Relaxed structures: P-3m1 SrMg2Bi2(0001) on P42/mnm SnO2(100)

4 cells of SrMg2Bi2(0001) on 5 of SnO2(100), with [11-20] along [010]; the film is strained by −0.9% and −3.5% in the plane and +1.5% along its normal. The learned potential PET-MAD placed the film on the substrate, for up to three pairs of terminations. DFT then relaxed up to 6 Å on each side of the interface, with the rest of the substrate held and the rest of the film rigid, and the same atoms of each slab alone.

The interface (24 Bi, 24 Mg, 80 O, 40 Sn and 12 Sr atoms), relaxed in r2SCAN+rVV10:
180
Lattice="0 4.7519 0 -16.0241 0 0 0 0 56" pbc="T T F"
O -12.82 1.725 6.674
O -9.615 1.725 6.674
O -6.41 1.725 6.674
O -3.206 1.725 6.674
O -0.001 1.725 6.674
Sn -14.423 2.321 7.708
Sn -11.218 2.321 7.708
Sn -8.013 2.321 7.708
Sn -4.808 2.321 7.708
Sn -1.603 2.321 7.708
O -12.819 3.425 8.568
O -9.614 3.425 8.568
O -6.41 3.425 8.568
O -3.205 3.425 8.568
O 0 3.425 8.568
O -14.423 0.973 9.225
O -11.218 0.973 9.225
O -8.013 0.973 9.225
O -4.809 0.973 9.225
O -1.604 0.973 9.225
Sn -12.821 0.005 10.11
Sn -9.616 0.005 10.11
Sn -6.411 0.005 10.11
Sn -3.206 0.005 10.11
Sn -0.001 0.005 10.11
O -14.423 3.822 11.018
O -11.218 3.822 11.018
O -8.013 3.822 11.018
O -4.809 3.822 11.018
O -1.604 3.822 11.018
O -12.819 1.451 11.569
O -9.614 1.451 11.569
O -6.41 1.451 11.569
O -3.205 1.451 11.569
O 0 1.451 11.569
Sn -14.422 2.376 12.482
Sn -11.217 2.376 12.482
Sn -8.012 2.376 12.482
Sn -4.807 2.376 12.482
Sn -1.602 2.376 12.482
O -12.819 3.3 13.406
O -9.614 3.3 13.406
O -6.41 3.3 13.406
O -3.205 3.3 13.406
O 0 3.3 13.406
O -14.422 0.923 13.934
O -11.217 0.923 13.934
O -8.012 0.923 13.934
O -4.807 0.923 13.934
O -1.602 0.923 13.934
Sn -12.819 0 14.858
Sn -9.614 0 14.858
Sn -6.41 0 14.858
Sn -3.205 0 14.858
Sn 0 0 14.858
O -14.422 3.828 15.781
O -11.217 3.828 15.781
O -8.012 3.828 15.781
O -4.807 3.828 15.781
O -1.602 3.828 15.781
O -12.819 1.452 16.31
O -9.614 1.452 16.31
O -6.41 1.452 16.31
O -3.205 1.452 16.31
O 0 1.452 16.31
Sn -14.422 2.376 17.234
Sn -11.217 2.376 17.234
Sn -8.012 2.376 17.234
Sn -4.807 2.376 17.234
Sn -1.602 2.376 17.234
O -12.819 3.3 18.157
O -9.614 3.3 18.157
O -6.41 3.3 18.157
O -3.205 3.3 18.157
O 0 3.3 18.157
O -14.422 0.923 18.686
O -11.217 0.923 18.686
O -8.012 0.923 18.686
O -4.807 0.923 18.686
O -1.602 0.923 18.686
Sn -12.819 0 19.61
Sn -9.614 0 19.61
Sn -6.41 0 19.61
Sn -3.205 0 19.61
Sn 0 0 19.61
O -14.422 3.821 20.55
O -11.219 3.81 20.548
O -7.995 3.829 20.501
O -4.804 3.839 20.522
O -1.622 3.839 20.547
O -12.806 1.426 21.119
O -9.627 1.44 21.051
O -6.382 1.411 21.098
O -3.2 1.445 21.091
O -0.024 1.43 21.106
Sn -8.026 2.361 21.888
Sn -4.784 2.406 21.939
Sn -14.405 2.368 22.028
Sn -1.612 2.394 22
Sn -11.219 2.366 22.063
O -6.408 3.319 22.823
O -9.536 3.355 22.815
O -0.031 3.336 22.882
O -3.255 3.386 22.924
O -12.815 3.286 23.021
O -14.518 1.004 23.539
O -8.012 1.06 23.461
O -4.786 1.081 23.504
O -11.046 0.976 23.59
O -1.704 1.086 23.61
Sn -6.406 0.052 24.135
Sn -0.082 4.751 24.285
Sn -9.527 4.629 24.357
Sn -3.298 4.744 24.448
Sn -12.789 4.731 24.636
O -1.697 3.911 25.307
O -7.814 4.185 25.422
O -10.724 3.574 25.481
O -5.024 4.241 25.522
O -14.855 4.11 25.642
Mg -6.601 4.158 27.012
Mg -10.526 2.703 27.21
Mg -1.851 3.594 27.178
Mg -14.521 4.433 27.49
Bi -3.077 1.217 28.204
Bi -7.63 1.905 28.38
Bi -11.873 0.115 28.576
Bi -15.981 1.978 28.643
Sr -9.11 4.489 30.491
Sr -5.189 2.24 30.695
Sr -13.088 2.33 30.667
Sr -1.098 4.485 30.782
Bi -10.446 2.216 32.733
Bi -2.434 2.216 32.733
Bi -14.452 4.592 32.733
Bi -6.44 4.592 32.733
Mg -15.766 2.216 33.727
Mg -7.754 2.216 33.727
Mg -11.76 4.592 33.727
Mg -3.748 4.592 33.727
Mg -10.469 2.213 35.699
Mg -2.457 2.213 35.699
Mg -14.475 4.589 35.699
Mg -6.463 4.589 35.699
Bi -15.788 2.214 36.692
Bi -7.776 2.214 36.692
Bi -11.782 4.59 36.692
Bi -3.77 4.59 36.692
Sr -13.117 2.215 38.743
Sr -5.105 2.215 38.743
Sr -9.111 4.591 38.743
Sr -1.099 4.591 38.743
Bi -10.446 2.216 40.793
Bi -2.434 2.216 40.793
Bi -14.452 4.592 40.793
Bi -6.44 4.592 40.793
Mg -15.766 2.216 41.786
Mg -7.754 2.216 41.786
Mg -11.76 4.592 41.786
Mg -3.748 4.592 41.786
Mg -10.469 2.213 43.758
Mg -2.457 2.213 43.758
Mg -14.475 4.589 43.758
Mg -6.463 4.589 43.758
Bi -15.788 2.214 44.752
Bi -7.776 2.214 44.752
Bi -11.782 4.59 44.752
Bi -3.77 4.59 44.752
Sr -13.1 2.216 46.816
Sr -5.088 2.216 46.816
Sr -9.094 4.592 46.816
Sr -1.082 4.592 46.816
Bi -10.43 2.216 48.977
Bi -2.418 2.216 48.977
Bi -14.436 4.591 48.977
Bi -6.424 4.591 48.977
Mg -15.749 2.217 49.635
Mg -7.737 2.217 49.635
Mg -11.743 4.593 49.635
Mg -3.731 4.593 49.635

The strained slab of P-3m1 SrMg2Bi2(0001) alone (24 Bi, 24 Mg and 12 Sr atoms), relaxed in r2SCAN+rVV10:
60
Lattice="0 4.7519 0 -16.0241 0 0 0 0 35.84" pbc="T T F"
Mg -14.277 0.273 7.026
Mg -6.266 0.271 7.025
Mg -10.272 2.648 7.026
Mg -2.258 2.647 7.024
Bi -11.579 0.271 7.688
Bi -3.565 0.268 7.685
Bi -15.585 2.648 7.688
Bi -7.572 2.645 7.688
Sr -8.902 0.268 9.85
Sr -0.891 0.266 9.849
Sr -12.909 2.643 9.85
Sr -4.896 2.643 9.849
Bi -14.227 0.272 11.914
Bi -6.215 0.272 11.914
Bi -10.221 2.648 11.914
Bi -2.209 2.648 11.914
Mg -11.536 0.272 12.907
Mg -3.523 0.272 12.907
Mg -15.542 2.648 12.907
Mg -7.529 2.648 12.907
Mg -14.251 0.269 14.88
Mg -6.239 0.269 14.88
Mg -10.245 2.645 14.88
Mg -2.232 2.645 14.88
Bi -11.557 0.27 15.873
Bi -3.545 0.27 15.873
Bi -15.563 2.646 15.873
Bi -7.551 2.646 15.873
Sr -8.886 0.271 17.923
Sr -0.874 0.271 17.923
Sr -12.892 2.647 17.923
Sr -4.88 2.647 17.923
Bi -14.227 0.272 19.973
Bi -6.215 0.272 19.973
Bi -10.221 2.648 19.973
Bi -2.209 2.648 19.973
Mg -11.536 0.272 20.967
Mg -3.523 0.272 20.967
Mg -15.542 2.648 20.967
Mg -7.529 2.648 20.967
Mg -14.251 0.269 22.939
Mg -6.239 0.269 22.939
Mg -10.245 2.645 22.939
Mg -2.232 2.645 22.939
Bi -11.557 0.27 23.932
Bi -3.545 0.27 23.932
Bi -15.563 2.646 23.932
Bi -7.551 2.646 23.932
Sr -8.87 0.272 25.996
Sr -0.858 0.272 25.996
Sr -12.876 2.648 25.996
Sr -4.864 2.648 25.996
Bi -14.212 0.272 28.157
Bi -6.2 0.272 28.157
Bi -10.206 2.648 28.157
Bi -2.194 2.648 28.157
Mg -11.518 0.273 28.816
Mg -3.506 0.273 28.816
Mg -15.524 2.649 28.816
Mg -7.512 2.649 28.816
